Relaxed structures from a DFT study of Rh on Ir's site at the 1/2⟨110⟩ 60° dislocation in Ir (Fm-3m)

They can include metastable forms and reference structures, such as a clean host or a free molecule. Learned potentials proposed many of the starting structures, and made any amorphous part.

The defect in the dipole's cell (Ir629Rh), relaxed in PBEsol with the first 417 atoms held:
630
Lattice="41.2196 0 -0.6772 1.2199 26.5685 0.7014 0 0 8.1259" pbc="T T T"
Ir 34.02 0.874 -0.262
Ir 29.19 1.041 -0.292
Ir 24.336 1.26 -0.314
Ir 38.848 0.854 -0.192
Ir 35.643 3.057 -0.193
Ir 30.854 3.17 -0.224
Ir 26.027 3.374 -0.24
Ir 32.51 5.323 -0.163
Ir 27.737 5.492 -0.171
Ir 22.82 5.698 -0.175
Ir 40.429 3.069 -0.131
Ir 37.247 5.254 -0.142
Ir 24.94 7.872 -0.109
Ir 20.484 8.04 -0.073
Ir 26.536 10.019 -0.053
Ir 16.011 7.983 0.024
Ir 21.998 10.23 -0.01
Ir 23.564 12.403 0.025
Ir 17.475 10.246 0.074
Ir 19.005 12.484 0.07
Ir 15.953 14.682 0.139
Ir 20.551 14.695 0.09
Ir 22.118 16.889 0.12
Ir 12.946 10.178 0.213
Ir 14.444 12.432 0.158
Ir 11.351 14.57 0.23
Ir 23.715 19.074 0.159
Ir 25.382 21.24 0.206
Ir 11.497 7.925 0.259
Ir 9.859 12.287 0.304
Ir 27.056 23.379 0.269
Ir 28.732 25.497 0.338
Ir 23.893 25.694 0.313
Ir 8.376 9.992 0.387
Ir 5.27 12.09 0.448
Ir 6.76 14.384 0.36
Ir 2.274 7.549 0.544
Ir 6.922 7.704 0.468
Ir 3.773 9.811 0.503
Ir 2.463 0.949 0.604
Ir 3.997 3.19 0.607
Ir 0.762 5.301 0.563
Ir 5.506 5.436 0.586
Ir 7.292 1.122 0.678
Ir 8.803 3.365 0.669
Ir 10.305 5.602 0.677
Ir 12.145 1.304 0.775
Ir 17.028 1.386 0.948
Ir 13.699 3.519 0.879
Ir 21.9 1.357 1.022
Ir 18.641 3.585 1.041
Ir 36.431 0.846 1.119
Ir 31.609 0.943 1.074
Ir 26.766 1.15 1.052
Ir 33.252 3.097 1.143
Ir 28.447 3.265 1.122
Ir 23.597 3.489 1.104
Ir 15.245 5.711 1.092
Ir 38.034 3.048 1.187
Ir 34.88 5.274 1.2
Ir 39.614 5.263 1.228
Ir 30.131 5.398 1.186
Ir 25.317 5.599 1.183
Ir 20.22 5.746 1.175
Ir 27.206 7.746 1.238
Ir 18.258 8.008 1.315
Ir 22.705 7.995 1.259
Ir 24.265 10.141 1.319
Ir 2.131 25.277 1.271
Ir 19.733 10.259 1.379
Ir 21.284 12.469 1.398
Ir 22.851 14.649 1.43
Ir 5.482 23.209 1.39
Ir 6.988 25.452 1.382
Ir 13.752 7.978 1.495
Ir 15.216 10.219 1.49
Ir 16.726 12.467 1.462
Ir 13.652 14.636 1.533
Ir 18.251 14.704 1.465
Ir 24.428 16.827 1.468
Ir 15.171 16.891 1.512
Ir 19.802 16.921 1.481
Ir 12.038 19.034 1.535
Ir 16.707 19.131 1.51
Ir 21.382 19.122 1.511
Ir 8.789 21.141 1.481
Ir 13.537 21.285 1.504
Ir 18.272 21.353 1.531
Ir 10.291 23.387 1.456
Ir 15.081 23.522 1.514
Ir 11.82 25.629 1.454
Ir 12.154 12.372 1.579
Ir 9.054 14.484 1.645
Ir 10.546 16.768 1.584
Ir 7.398 18.868 1.626
Ir 23.007 21.306 1.554
Ir 24.653 23.467 1.613
Ir 19.867 23.557 1.579
Ir 16.652 25.742 1.564
Ir 21.483 25.749 1.647
Ir 9.222 7.81 1.74
Ir 10.664 10.097 1.656
Ir 7.565 12.187 1.735
Ir 5.95 16.577 1.71
Ir 26.309 25.604 1.682
Ir 6.079 9.893 1.807
Ir 0.049 0.886 1.904
Ir 1.602 3.119 1.934
Ir 3.131 5.362 1.928
Ir 4.603 7.618 1.871
Ir 4.875 1.031 1.997
Ir 6.399 3.274 1.99
Ir 7.892 5.521 1.958
Ir 9.719 1.218 2.072
Ir 11.224 3.461 2.081
Ir 14.583 1.353 2.225
Ir 19.468 1.397 2.347
Ir 16.165 3.555 2.34
Ir 12.782 5.647 2.277
Ir 34.02 0.874 2.447
Ir 29.19 1.041 2.416
Ir 24.336 1.26 2.395
Ir 21.138 3.581 2.435
Ir 38.848 0.854 2.517
Ir 35.643 3.057 2.515
Ir 30.854 3.17 2.485
Ir 26.027 3.374 2.469
Ir 32.51 5.323 2.546
Ir 27.737 5.492 2.538
Ir 17.706 5.741 2.507
Ir 22.82 5.698 2.534
Ir 40.429 3.069 2.577
Ir 37.247 5.254 2.567
Ir 24.94 7.872 2.6
Ir 20.484 8.04 2.636
Ir 16.011 7.983 2.732
Ir 26.536 10.019 2.656
Ir 21.998 10.23 2.698
Ir 23.564 12.403 2.733
Ir 4.559 25.355 2.693
Ir 17.475 10.246 2.783
Ir 19.005 12.484 2.778
Ir 15.953 14.682 2.848
Ir 20.551 14.695 2.799
Ir 17.486 16.921 2.847
Ir 22.118 16.889 2.828
Ir 6.395 21.055 2.807
Ir 11.166 21.22 2.848
Ir 7.888 23.301 2.78
Ir 12.688 23.464 2.837
Ir 9.407 25.544 2.772
Ir 12.946 10.178 2.922
Ir 14.444 12.432 2.867
Ir 11.351 14.57 2.938
Ir 12.857 16.839 2.896
Ir 9.711 18.96 2.923
Ir 14.371 19.093 2.871
Ir 19.045 19.142 2.863
Ir 23.715 19.074 2.867
Ir 25.382 21.24 2.915
Ir 15.905 21.333 2.87
Ir 20.639 21.343 2.898
Ir 17.475 23.554 2.904
Ir 14.233 25.7 2.857
Ir 11.497 7.925 2.968
Ir 9.859 12.287 3.013
Ir 8.244 16.68 2.993
Ir 27.056 23.379 2.977
Ir 22.258 23.529 2.953
Ir 28.732 25.497 3.046
Ir 23.893 25.694 3.022
Ir 19.07 25.762 2.969
Ir 8.376 9.992 3.096
Ir 6.76 14.384 3.069
Ir 6.922 7.704 3.177
Ir 3.773 9.811 3.212
Ir 5.27 12.09 3.156
Ir 2.463 0.949 3.312
Ir 3.997 3.19 3.316
Ir 0.762 5.301 3.272
Ir 5.506 5.436 3.295
Ir 2.274 7.549 3.253
Ir 7.292 1.122 3.386
Ir 8.803 3.365 3.377
Ir 10.305 5.602 3.386
Ir 12.145 1.304 3.484
Ir 13.699 3.519 3.587
Ir 17.028 1.386 3.657
Ir 21.9 1.357 3.731
Ir 18.641 3.585 3.749
Ir 36.431 0.846 3.828
Ir 31.609 0.943 3.783
Ir 26.766 1.15 3.761
Ir 28.447 3.265 3.831
Ir 23.597 3.489 3.813
Ir 15.245 5.711 3.801
Ir 38.034 3.048 3.895
Ir 33.252 3.097 3.852
Ir 34.88 5.274 3.908
Ir 39.614 5.263 3.937
Ir 30.131 5.398 3.894
Ir 25.317 5.599 3.892
Ir 20.22 5.746 3.883
Ir 27.206 7.746 3.947
Ir 18.258 8.008 4.023
Ir 22.705 7.995 3.968
Ir 24.265 10.141 4.028
Ir 2.131 25.277 3.98
Ir 19.733 10.259 4.088
Ir 21.284 12.469 4.106
Ir 22.851 14.649 4.139
Ir 5.482 23.209 4.098
Ir 6.988 25.452 4.091
Ir 13.752 7.978 4.203
Ir 15.216 10.219 4.199
Ir 16.726 12.467 4.17
Ir 13.652 14.636 4.241
Ir 18.251 14.704 4.174
Ir 24.428 16.827 4.177
Ir 15.171 16.891 4.221
Ir 19.802 16.921 4.19
Ir 12.038 19.034 4.244
Ir 16.707 19.132 4.218
Ir 21.382 19.122 4.219
Ir 8.789 21.141 4.19
Ir 13.537 21.285 4.213
Ir 18.272 21.353 4.239
Ir 10.291 23.387 4.164
Ir 15.081 23.522 4.222
Ir 11.82 25.629 4.163
Ir 12.154 12.372 4.288
Ir 10.546 16.768 4.292
Ir 7.398 18.868 4.335
Ir 23.007 21.306 4.263
Ir 24.653 23.467 4.322
Ir 19.867 23.557 4.287
Ir 16.652 25.742 4.273
Ir 9.222 7.81 4.449
Ir 10.664 10.097 4.365
Ir 7.565 12.187 4.444
Ir 9.054 14.484 4.353
Ir 5.95 16.577 4.419
Ir 26.309 25.604 4.39
Ir 21.483 25.749 4.355
Ir 6.079 9.893 4.516
Ir 0.049 0.886 4.613
Ir 1.602 3.119 4.642
Ir 3.131 5.362 4.637
Ir 4.603 7.618 4.579
Ir 4.875 1.031 4.705
Ir 6.399 3.274 4.699
Ir 7.892 5.521 4.667
Ir 9.719 1.218 4.78
Ir 11.224 3.461 4.79
Ir 14.583 1.353 4.933
Ir 16.165 3.555 5.048
Ir 12.782 5.647 4.985
Ir 29.19 1.041 5.125
Ir 24.336 1.26 5.103
Ir 19.468 1.397 5.056
Ir 21.138 3.581 5.144
Ir 34.02 0.874 5.156
Ir 38.848 0.854 5.226
Ir 35.643 3.057 5.224
Ir 30.854 3.17 5.194
Ir 26.027 3.374 5.178
Ir 27.737 5.492 5.246
Ir 17.706 5.741 5.216
Ir 22.82 5.698 5.243
Ir 40.429 3.069 5.286
Ir 32.51 5.323 5.254
Ir 37.247 5.254 5.275
Ir 24.94 7.872 5.308
Ir 20.484 8.04 5.344
Ir 16.011 7.983 5.441
Ir 26.536 10.019 5.365
Ir 21.998 10.23 5.407
Ir 23.564 12.403 5.442
Ir 4.559 25.355 5.402
Ir 17.475 10.246 5.492
Ir 19.005 12.484 5.487
Ir 20.551 14.695 5.508
Ir 22.118 16.889 5.537
Ir 6.395 21.055 5.516
Ir 7.888 23.301 5.489
Ir 12.688 23.464 5.546
Ir 9.407 25.544 5.481
Ir 12.946 10.178 5.63
Ir 14.444 12.432 5.576
Ir 11.351 14.57 5.647
Ir 15.953 14.682 5.556
Ir 12.857 16.839 5.605
Ir 17.486 16.921 5.556
Ir 9.711 18.96 5.631
Ir 14.371 19.093 5.58
Ir 19.045 19.142 5.572
Ir 23.715 19.074 5.576
Ir 11.166 21.22 5.557
Ir 25.382 21.24 5.623
Ir 15.905 21.333 5.579
Ir 20.639 21.343 5.607
Ir 17.475 23.554 5.613
Ir 14.233 25.7 5.565
Ir 11.497 7.925 5.676
Ir 9.859 12.287 5.722
Ir 8.244 16.68 5.702
Ir 27.056 23.379 5.686
Ir 22.258 23.529 5.662
Ir 23.893 25.694 5.73
Ir 19.07 25.762 5.678
Ir 8.376 9.992 5.804
Ir 6.76 14.384 5.778
Ir 28.732 25.497 5.755
Ir 6.922 7.704 5.885
Ir 3.773 9.811 5.921
Ir 5.27 12.09 5.865
Ir 2.463 0.949 6.021
Ir 3.997 3.19 6.024
Ir 0.762 5.301 5.981
Ir 5.506 5.436 6.003
Ir 2.274 7.549 5.961
Ir 7.292 1.122 6.095
Ir 8.803 3.365 6.086
Ir 10.305 5.602 6.094
Ir 12.145 1.304 6.192
Ir 13.699 3.519 6.296
Ir 17.028 1.386 6.366
Ir 21.9 1.357 6.439
Ir 36.431 0.846 6.537
Ir 31.609 0.943 6.492
Ir 26.766 1.15 6.47
Ir 28.447 3.265 6.539
Ir 23.597 3.489 6.521
Ir 18.641 3.585 6.458
Ir 15.245 5.711 6.509
Ir 38.034 3.048 6.604
Ir 33.252 3.097 6.561
Ir 34.88 5.274 6.617
Ir 39.614 5.263 6.645
Ir 30.131 5.398 6.603
Ir 25.317 5.599 6.6
Ir 20.22 5.746 6.592
Ir 27.206 7.746 6.655
Ir 18.258 8.008 6.732
Ir 22.705 7.995 6.677
Ir 24.265 10.141 6.737
Ir 2.131 25.277 6.689
Ir 19.733 10.259 6.796
Ir 21.284 12.469 6.815
Ir 22.851 14.649 6.848
Ir 5.482 23.209 6.807
Ir 6.988 25.452 6.799
Ir 13.752 7.978 6.912
Ir 15.216 10.219 6.908
Ir 16.726 12.467 6.879
Ir 18.251 14.704 6.882
Ir 24.428 16.827 6.886
Ir 15.171 16.891 6.929
Ir 19.802 16.921 6.899
Ir 16.707 19.132 6.927
Ir 21.382 19.122 6.928
Ir 8.789 21.141 6.899
Ir 13.537 21.285 6.922
Ir 18.272 21.353 6.948
Ir 10.291 23.387 6.873
Ir 15.081 23.522 6.931
Ir 11.82 25.629 6.871
Ir 12.154 12.372 6.997
Ir 13.652 14.636 6.95
Ir 10.546 16.768 7.001
Ir 7.398 18.868 7.043
Ir 12.038 19.034 6.952
Ir 23.007 21.306 6.971
Ir 24.653 23.467 7.03
Ir 19.867 23.557 6.996
Ir 16.652 25.742 6.982
Ir 10.664 10.097 7.074
Ir 9.054 14.484 7.062
Ir 5.95 16.577 7.128
Ir 26.309 25.604 7.099
Ir 21.483 25.749 7.064
Ir 9.222 7.81 7.158
Ir 6.079 9.893 7.224
Ir 7.565 12.187 7.153
Ir 0.049 0.886 7.322
Ir 3.131 5.362 7.346
Ir 4.603 7.618 7.288
Ir 4.875 1.031 7.414
Ir 1.602 3.119 7.351
Ir 6.399 3.274 7.407
Ir 7.892 5.521 7.376
Ir 9.719 1.218 7.489
Ir 11.224 3.461 7.498
Ir 14.583 1.353 7.642
Ir 12.782 5.647 7.694
Ir 19.468 1.397 7.765
Ir 16.165 3.555 7.757
Ir 21.138 3.581 7.852
Ir 17.706 5.741 7.925
Ir 4.559 25.355 8.11
Ir 6.395 21.055 8.225
Ir 7.888 23.301 8.198
Ir 9.407 25.544 8.19
Ir 12.857 16.839 8.313
Ir 17.486 16.921 8.265
Ir 9.711 18.96 8.34
Ir 14.371 19.093 8.289
Ir 19.045 19.142 8.28
Ir 11.166 21.22 8.266
Ir 15.905 21.333 8.287
Ir 20.639 21.343 8.316
Ir 12.688 23.464 8.254
Ir 17.475 23.554 8.321
Ir 14.233 25.7 8.274
Ir 8.244 16.68 8.411
Ir 22.258 23.529 8.371
Ir 19.07 25.762 8.387
Ir 34.148 7.5 -0.118
Ir 38.822 7.468 -0.115
Ir 29.501 7.64 -0.12
Ir 35.734 9.694 -0.085
Ir 40.366 9.702 -0.111
Ir 31.114 9.811 -0.072
Ir 37.291 11.902 -0.063
Ir 38.819 14.135 -0.053
Ir 40.338 16.378 -0.074
Ir 41.804 18.627 -0.056
Ir 32.694 11.986 -0.032
Ir 28.118 12.183 -0.007
Ir 34.266 14.155 0.003
Ir 29.711 14.351 0.037
Rh 35.821 16.35 0.029
Ir 25.146 14.571 0.064
Ir 31.291 16.51 0.082
Ir 26.728 16.741 0.108
Ir 32.869 18.647 0.14
Ir 37.302 18.585 0.092
Ir 28.342 18.902 0.157
Ir 35.22 20.872 0.217
Ir 30.177 21.049 0.211
Ir 40.237 20.882 0.269
Ir 36.831 23.016 0.338
Ir 31.897 23.159 0.285
Ir 3.663 16.477 0.445
Ir 38.462 25.213 0.426
Ir 33.594 25.282 0.364
Ir 2.171 14.211 0.516
Ir 41.779 23.073 0.464
Ir 0.67 11.952 0.553
Ir 36.484 7.469 1.238
Ir 41.159 7.496 1.235
Ir 31.818 7.558 1.234
Ir 33.42 9.737 1.276
Ir 38.051 9.682 1.26
Ir 28.818 9.905 1.289
Ir 34.992 11.924 1.309
Ir 39.59 11.914 1.265
Ir 30.401 12.073 1.334
Ir 36.544 14.123 1.334
Ir 41.103 14.159 1.254
Ir 38.078 16.355 1.335
Ir 3.972 20.985 1.345
Ir 25.841 12.3 1.363
Ir 31.988 14.24 1.375
Ir 27.432 14.467 1.406
Ir 33.56 16.404 1.415
Ir 39.547 18.619 1.396
Ir 29.016 16.633 1.452
Ir 35.09 18.574 1.479
Ir 30.622 18.786 1.506
Ir 26.037 19.001 1.514
Ir 32.636 20.939 1.566
Ir 37.769 20.859 1.587
Ir 27.769 21.152 1.564
Ir 29.471 23.274 1.631
Ir 39.316 23.04 1.738
Ir 34.34 23.052 1.657
Ir 36.027 25.218 1.744
Ir 31.159 25.387 1.703
Ir 4.465 14.287 1.794
Ir 40.907 25.241 1.844
Ir 1.461 9.747 1.895
Ir 2.971 12.011 1.86
Ir 1.385 16.41 1.887
Ir 2.838 18.653 1.851
Ir 1.476 20.936 2.42
Ir 34.148 7.5 2.59
Ir 38.822 7.468 2.593
Ir 29.502 7.641 2.589
Ir 35.734 9.693 2.623
Ir 40.366 9.702 2.598
Ir 31.114 9.81 2.636
Ir 37.291 11.903 2.643
Ir 40.337 16.377 2.631
Ir 32.693 11.984 2.677
Ir 28.118 12.183 2.702
Ir 38.822 14.133 2.655
Ir 34.267 14.159 2.709
Ir 29.71 14.351 2.745
Ir 35.822 16.353 2.741
Ir 41.804 18.626 2.652
Ir 3.046 23.114 2.666
Ir 25.146 14.571 2.773
Ir 31.292 16.51 2.788
Ir 26.728 16.741 2.816
Ir 37.31 18.575 2.796
Ir 32.865 18.651 2.85
Ir 28.343 18.903 2.866
Ir 35.214 20.873 2.925
Ir 30.177 21.048 2.919
Ir 40.238 20.882 2.978
Ir 36.829 23.014 3.046
Ir 31.897 23.16 2.994
Ir 5.105 18.754 3.079
Ir 38.461 25.213 3.135
Ir 33.594 25.282 3.072
Ir 2.171 14.211 3.225
Ir 3.664 16.476 3.154
Ir 41.779 23.073 3.172
Ir 0.67 11.952 3.262
Ir 36.484 7.47 3.947
Ir 41.159 7.497 3.943
Ir 31.818 7.558 3.943
Ir 33.42 9.738 3.985
Ir 38.05 9.685 3.968
Ir 28.818 9.905 3.998
Ir 34.991 11.925 4.017
Ir 39.59 11.914 3.974
Ir 30.401 12.074 4.043
Ir 36.545 14.123 4.042
Ir 41.103 14.16 3.963
Ir 38.083 16.352 4.046
Ir 25.841 12.3 4.071
Ir 31.988 14.239 4.084
Ir 27.432 14.467 4.114
Ir 33.557 16.405 4.124
Ir 39.547 18.619 4.106
Ir 3.973 20.984 4.054
Ir 29.018 16.632 4.16
Ir 35.089 18.574 4.185
Ir 30.621 18.785 4.216
Ir 26.038 19 4.222
Ir 32.635 20.94 4.275
Ir 37.768 20.855 4.293
Ir 27.77 21.152 4.273
Ir 29.471 23.274 4.339
Ir 39.315 23.04 4.447
Ir 34.341 23.052 4.366
Ir 31.159 25.386 4.412
Ir 4.465 14.287 4.503
Ir 36.027 25.218 4.452
Ir 1.461 9.747 4.604
Ir 2.971 12.011 4.569
Ir 1.381 16.41 4.596
Ir 2.838 18.652 4.559
Ir 40.907 25.24 4.553
Ir 1.477 20.936 5.129
Ir 34.148 7.5 5.299
Ir 38.822 7.468 5.302
Ir 29.502 7.641 5.298
Ir 35.734 9.693 5.332
Ir 40.366 9.702 5.306
Ir 31.114 9.81 5.345
Ir 40.337 16.377 5.346
Ir 37.291 11.903 5.355
Ir 32.693 11.984 5.385
Ir 28.118 12.183 5.411
Ir 38.823 14.132 5.364
Ir 34.267 14.159 5.424
Ir 35.824 16.35 5.441
Ir 41.804 18.626 5.361
Ir 3.046 23.114 5.375
Ir 29.71 14.351 5.454
Ir 25.146 14.571 5.481
Ir 31.293 16.51 5.502
Ir 26.728 16.741 5.525
Ir 37.309 18.576 5.512
Ir 32.867 18.651 5.558
Ir 28.342 18.903 5.575
Ir 35.21 20.871 5.638
Ir 30.176 21.048 5.628
Ir 40.238 20.881 5.687
Ir 31.897 23.159 5.702
Ir 5.105 18.755 5.787
Ir 36.828 23.012 5.754
Ir 38.461 25.213 5.843
Ir 33.594 25.282 5.782
Ir 2.171 14.211 5.933
Ir 3.664 16.476 5.863
Ir 41.779 23.073 5.881
Ir 0.67 11.952 5.97
Ir 36.484 7.469 6.656
Ir 41.159 7.497 6.652
Ir 31.818 7.558 6.652
Ir 33.42 9.737 6.693
Ir 38.051 9.682 6.677
Ir 28.818 9.905 6.707
Ir 34.991 11.924 6.726
Ir 39.59 11.913 6.683
Ir 36.546 14.119 6.749
Ir 41.103 14.159 6.672
Ir 30.401 12.073 6.752
Ir 25.841 12.3 6.78
Ir 31.988 14.24 6.793
Ir 27.432 14.467 6.823
Ir 33.561 16.403 6.833
Ir 38.08 16.352 6.756
Ir 39.546 18.618 6.815
Ir 3.973 20.985 6.763
Ir 29.016 16.632 6.869
Ir 35.093 18.569 6.894
Ir 30.622 18.786 6.924
Ir 26.037 19.001 6.931
Ir 32.636 20.939 6.984
Ir 37.77 20.859 7.001
Ir 27.769 21.152 6.982
Ir 29.471 23.274 7.048
Ir 34.34 23.052 7.075
Ir 31.159 25.387 7.12
Ir 4.465 14.287 7.211
Ir 39.316 23.041 7.156
Ir 36.026 25.218 7.161
Ir 1.461 9.747 7.312
Ir 2.971 12.011 7.277
Ir 1.384 16.41 7.304
Ir 2.838 18.653 7.268
Ir 40.907 25.241 7.261
Ir 1.477 20.936 7.837
Ir 3.046 23.114 8.084
Ir 5.105 18.755 8.496
